Relaxed structures from a DFT study of NF3 adsorbed on bare AlN(10-10)

They can include metastable forms and reference structures, such as a clean host or a free molecule. Learned potentials proposed many of the starting structures, and made any amorphous part.

A slab (Al48F3N49), relaxed in r2SCAN+rVV10 with the first 48 atoms held:
100
Lattice="10.556 0 0 -4.6852 8.7729 0 0 0 26" pbc="T T F"
N 8.3 0.931 5.001
N 0.482 2.393 5
N 3.22 3.856 5
N 5.958 5.318 5
N -1.861 6.78 5
N 0.877 8.242 5
Al 1.306 0.851 5.201
Al 4.044 2.313 5.201
Al 6.782 3.775 5.202
Al -1.037 5.237 5.201
Al 1.701 6.699 5.201
Al 4.439 8.161 5.201
Al 6.656 0.716 5.763
N 3.024 0.928 5.84
Al -1.162 2.178 5.763
N 5.762 2.39 5.841
Al 1.576 3.64 5.763
N -2.057 3.853 5.841
Al 4.313 5.102 5.763
N 0.681 5.315 5.84
Al -3.505 6.564 5.763
N 3.419 6.777 5.84
Al -0.767 8.026 5.763
N -4.399 8.239 5.84
N 6.92 0.221 7.64
N -0.898 1.683 7.64
N 1.84 3.146 7.64
N 4.577 4.608 7.64
N -3.241 6.07 7.64
N -0.503 7.532 7.64
Al -0.009 0.019 7.68
Al 2.728 1.482 7.68
Al 5.466 2.944 7.681
Al -2.352 4.406 7.681
Al 0.386 5.868 7.68
Al 3.123 7.33 7.68
Al 5.277 0.003 8.512
N 1.644 0.218 8.535
Al 8.015 1.465 8.512
N 4.381 1.681 8.535
Al 0.197 2.927 8.512
N 7.119 3.143 8.536
Al 2.934 4.389 8.512
N -0.699 4.605 8.535
Al 5.673 5.851 8.512
N 2.038 6.067 8.535
Al -2.146 7.314 8.512
N 4.777 7.529 8.535
Al 1.369 0.733 10.347
N 8.29 0.948 10.322
Al 4.106 2.195 10.346
N 0.473 2.411 10.322
Al 6.843 3.66 10.347
N 3.211 3.873 10.322
Al -0.975 5.122 10.345
N 5.95 5.338 10.325
Al 1.762 6.585 10.346
N -1.87 6.797 10.322
Al 4.502 8.044 10.346
N 0.864 8.26 10.325
Al 6.637 0.75 11.173
N 3.012 0.953 11.216
Al -1.181 2.212 11.174
N 5.749 2.414 11.219
Al 1.558 3.674 11.174
N -2.069 3.876 11.217
Al 4.295 5.137 11.173
N 0.669 5.338 11.217
Al -3.518 6.602 11.185
N 3.405 6.8 11.219
Al -0.791 8.059 11.185
N -4.413 8.263 11.216
N 6.934 0.199 13.013
N -0.887 1.661 13.012
N 1.852 3.124 13.012
N 4.589 4.584 13.013
N -3.225 6.051 13.022
N -0.496 7.508 13.021
Al 2.741 1.443 13.092
Al 5.483 2.91 13.096
Al -2.336 4.374 13.089
Al 0.403 5.837 13.089
Al 3.142 7.297 13.096
Al -4.67 8.76 13.092
Al 5.214 0.121 13.643
Al 7.953 1.584 13.649
Al 0.134 3.044 13.647
Al 2.871 4.508 13.649
Al 5.61 5.97 13.643
Al -2.203 7.421 13.719
N 1.651 0.204 13.857
N 4.389 1.662 13.86
N 7.129 3.126 13.863
N -0.69 4.588 13.859
N 2.047 6.05 13.862
N 4.788 7.513 13.86
N -1.862 6.796 15.874
F -2.459 5.637 16.275
F -0.565 6.651 16.267
F -2.35 7.713 16.759

A slab (Al48F3N49), relaxed in r2SCAN+rVV10 with the first 48 atoms held:
100
Lattice="10.556 0 0 -4.6852 8.7729 0 0 0 26" pbc="T T F"
N 8.3 0.931 5.001
N 0.482 2.393 5
N 3.22 3.856 5
N 5.958 5.318 5
N -1.861 6.78 5
N 0.877 8.242 5
Al 1.306 0.851 5.201
Al 4.044 2.313 5.201
Al 6.782 3.775 5.202
Al -1.037 5.237 5.201
Al 1.701 6.699 5.201
Al 4.439 8.161 5.201
Al 6.656 0.716 5.763
N 3.024 0.928 5.84
Al -1.162 2.178 5.763
N 5.762 2.39 5.841
Al 1.576 3.64 5.763
N -2.057 3.853 5.841
Al 4.313 5.102 5.763
N 0.681 5.315 5.84
Al -3.505 6.564 5.763
N 3.419 6.777 5.84
Al -0.767 8.026 5.763
N -4.399 8.239 5.84
N 6.92 0.221 7.64
N -0.898 1.683 7.64
N 1.84 3.146 7.64
N 4.577 4.608 7.64
N -3.241 6.07 7.64
N -0.503 7.532 7.64
Al -0.009 0.019 7.68
Al 2.728 1.482 7.68
Al 5.466 2.944 7.681
Al -2.352 4.406 7.681
Al 0.386 5.868 7.68
Al 3.123 7.33 7.68
Al 5.277 0.003 8.512
N 1.644 0.218 8.535
Al 8.015 1.465 8.512
N 4.381 1.681 8.535
Al 0.197 2.927 8.512
N 7.119 3.143 8.536
Al 2.934 4.389 8.512
N -0.699 4.605 8.535
Al 5.673 5.851 8.512
N 2.038 6.067 8.535
Al -2.146 7.314 8.512
N 4.777 7.529 8.535
Al 1.353 0.75 10.326
N 8.295 0.97 10.335
Al 4.117 2.217 10.324
N 0.455 2.419 10.329
Al 6.841 3.646 10.338
N 3.191 3.882 10.329
Al -0.983 5.132 10.326
N 5.956 5.33 10.335
Al 1.779 6.596 10.324
N -1.867 6.797 10.314
Al 4.475 8.053 10.331
N 0.872 8.256 10.332
N 3.023 0.949 11.148
Al 6.657 0.751 11.234
N 5.75 2.416 11.21
Al 1.541 3.637 11.232
N -2.041 3.894 11.238
Al 4.29 5.135 11.201
N 0.647 5.336 11.236
Al -3.515 6.615 11.185
N 3.395 6.799 11.223
Al -0.796 8.066 11.176
N 6.134 8.255 11.159
Al -1.161 2.193 11.29
Al 2.851 1.462 12.95
Al 0.562 6.085 12.917
N 6.941 0.203 13.038
N 1.86 3.094 13.011
Al 8 4.367 12.951
N 4.573 4.559 13.032
N -3.19 6.109 13.023
N -0.55 7.541 13.04
Al 5.784 8.691 12.97
N 9.665 1.653 13.076
Al 5.493 2.891 13.093
Al 3.155 7.317 13.132
Al 5.252 0.115 13.723
N 1.551 0.388 13.732
Al 2.851 4.453 13.694
Al 5.643 5.903 13.69
N 4.404 1.644 13.838
N 7.123 3.146 13.843
N 4.819 7.433 13.812
N 2.04 6.026 13.877
Al -2.27 7.538 13.948
Al 7.997 1.539 13.997
Al 0.661 2.055 14.06
N -1.007 4.678 14.535
F -2.007 7.083 15.527
F 8.152 0.986 15.559
F 0.637 2.669 15.6
N -0.841 4.744 15.617

A slab (Al48F3N49), relaxed in r2SCAN+rVV10 with the first 48 atoms held:
100
Lattice="10.556 0 0 -4.6852 8.7729 0 0 0 26" pbc="T T F"
N 8.3 0.931 5.001
N 0.482 2.393 5
N 3.22 3.856 5
N 5.958 5.318 5
N -1.861 6.78 5
N 0.877 8.242 5
Al 1.306 0.851 5.201
Al 4.044 2.313 5.201
Al 6.782 3.775 5.202
Al -1.037 5.237 5.201
Al 1.701 6.699 5.201
Al 4.439 8.161 5.201
Al 6.656 0.716 5.763
N 3.024 0.928 5.84
Al -1.162 2.178 5.763
N 5.762 2.39 5.841
Al 1.576 3.64 5.763
N -2.057 3.853 5.841
Al 4.313 5.102 5.763
N 0.681 5.315 5.84
Al -3.505 6.564 5.763
N 3.419 6.777 5.84
Al -0.767 8.026 5.763
N -4.399 8.239 5.84
N 6.92 0.221 7.64
N -0.898 1.683 7.64
N 1.84 3.146 7.64
N 4.577 4.608 7.64
N -3.241 6.07 7.64
N -0.503 7.532 7.64
Al -0.009 0.019 7.68
Al 2.728 1.482 7.68
Al 5.466 2.944 7.681
Al -2.352 4.406 7.681
Al 0.386 5.868 7.68
Al 3.123 7.33 7.68
Al 5.277 0.003 8.512
N 1.644 0.218 8.535
Al 8.015 1.465 8.512
N 4.381 1.681 8.535
Al 0.197 2.927 8.512
N 7.119 3.143 8.536
Al 2.934 4.389 8.512
N -0.699 4.605 8.535
Al 5.673 5.851 8.512
N 2.038 6.067 8.535
Al -2.146 7.314 8.512
N 4.777 7.529 8.535
Al 1.38 0.753 10.329
N 8.282 0.957 10.325
Al 4.103 2.185 10.333
N 0.453 2.421 10.336
Al 6.837 3.679 10.331
N 3.219 3.866 10.326
Al -0.959 5.129 10.328
N 5.953 5.339 10.316
Al 1.733 6.592 10.327
N -1.873 6.785 10.331
Al 4.495 8.056 10.323
N 0.861 8.281 10.338
N 3.396 6.786 11.149
N -4.399 8.257 11.14
Al 6.666 0.738 11.245
N 3.02 0.958 11.209
Al 9.357 2.184 11.242
Al 1.559 3.675 11.199
N 8.462 3.879 11.242
Al 4.305 5.146 11.173
N 0.664 5.34 11.222
Al 7.028 6.603 11.216
Al -0.798 8.045 11.235
N 5.776 2.432 11.25
Al -2.173 4.655 12.929
Al -4.55 8.754 12.944
N 6.942 0.172 13.043
N 9.672 1.616 13.016
Al 5.261 2.922 12.965
N 1.867 3.109 13.031
N 4.597 4.645 13.012
Al 3.067 7.207 12.952
N -0.504 7.507 13.042
Al 2.744 1.417 13.092
Al 0.402 5.847 13.131
N 7.255 6.09 13.064
Al 5.237 0.083 13.703
Al 0.14 2.96 13.68
Al 2.884 4.481 13.7
N 4.686 7.69 13.725
N 1.663 0.201 13.82
N -0.669 4.522 13.832
N 2.057 6.017 13.848
N 4.411 1.655 13.864
Al 8.493 0.575 14.045
Al 5.552 6.063 13.954
Al -2.172 7.404 14.02
N 6.826 3.252 14.52
F 5.578 5.519 15.528
F -1.808 6.861 15.549
F 8.234 1.087 15.6
N 7.053 3.368 15.588
